Relaxed surfaces of Y3InC (Pm-3m)

Miller indices refer to the conventional cell with roughly a = 4.9 Å. A slab's termination, or an adsorbate's site, needn't be the most stable one. Unless it was free, the lattice is the bulk crystal's, which may come from another functional.

A (100) slab with InY beyond the crystal's formula (C2In3Y7), relaxed in r2SCAN+rVV10:
12
Lattice="4.9037 0 0 0 4.9037 0 0 0 25.1075" pbc="T T F"
Y 2.452 2.452 7.749
In 0 0 8.024
Y 2.452 0 10.13
Y 0 2.452 10.13
C 2.452 2.452 10.074
In 0 0 12.554
Y 2.452 2.452 12.554
Y 2.452 0 14.978
Y 0 2.452 14.978
C 2.452 2.452 15.034
In 0 0 17.084
Y 2.452 2.452 17.358

A (100) slab with Y2 beyond the crystal's formula (C4In4Y14), relaxed in r2SCAN+rVV10:
22
Lattice="4.9037 0 0 0 9.8075 0 0 0 25.1075" pbc="T T F"
Y 2.452 2.059 7.73
Y 2.452 7.748 7.73
In 0 0 8.013
C 2.452 2.462 10.011
Y 2.452 4.904 10.03
C 2.452 7.345 10.011
Y 0 2.422 10.15
Y 0 7.386 10.15
Y 2.452 0 10.353
In 0 0 12.554
Y 2.452 2.605 12.554
In 0 4.904 12.554
Y 2.452 7.203 12.554
Y 2.452 0 14.755
Y 0 2.422 14.958
Y 0 7.386 14.958
C 2.452 2.462 15.096
Y 2.452 4.904 15.077
C 2.452 7.345 15.096
In 0 0 17.095
Y 2.452 2.059 17.378
Y 2.452 7.748 17.378

A (100) slab with In4Y8 beyond the crystal's formula (C2In6Y14), relaxed in r2SCAN+rVV10:
22
Lattice="6.9349 0 0 0 6.9349 0 0 0 25.1075" pbc="T T F"
Y 0 3.467 7.519
Y 3.467 0 7.663
In 0 0 7.931
In 3.467 3.467 7.931
C 3.467 0 10.084
Y 1.763 1.704 10.07
Y 5.171 1.704 10.07
Y 1.763 5.231 10.07
Y 5.171 5.231 10.07
Y 3.467 0 12.475
In 0 0 12.554
Y 0 3.467 12.632
In 3.467 3.467 12.554
Y 1.704 1.763 15.038
Y 5.231 1.763 15.038
C 0 3.467 15.023
Y 1.704 5.171 15.038
Y 5.231 5.171 15.038
In 0 0 17.177
In 3.467 3.467 17.177
Y 0 3.467 17.445
Y 3.467 0 17.588

A (100) slab with In3Y7 beyond the crystal's formula (CIn4Y10), relaxed in r2SCAN+rVV10:
15
Lattice="4.9037 0 0 0 4.9037 0 0 0 30.0112" pbc="T T F"
Y 2.452 2.452 7.514
In 0 0 7.92
Y 2.452 0 10.04
Y 0 2.452 10.04
In 0 0 12.556
Y 2.452 2.452 12.621
Y 2.452 0 15.006
Y 0 2.452 15.006
C 2.452 2.452 15.006
Y 2.452 2.452 17.39
In 0 0 17.455
Y 2.452 0 19.971
Y 0 2.452 19.971
In 0 0 22.091
Y 2.452 2.452 22.497

A (100) slab with CY2 beyond the crystal's formula (C3In2Y8), relaxed in r2SCAN+rVV10:
13
Lattice="4.9037 0 0 0 4.9037 0 0 0 25.1075" pbc="T T F"
Y 2.452 0 7.637
Y 0 2.452 7.637
C 2.452 2.452 7.746
In 0 0 10.088
Y 2.452 2.452 10.092
Y 2.452 0 12.554
Y 0 2.452 12.554
C 2.452 2.452 12.554
In 0 0 15.019
Y 2.452 2.452 15.015
C 2.452 2.452 17.362
Y 2.452 0 17.47
Y 0 2.452 17.47
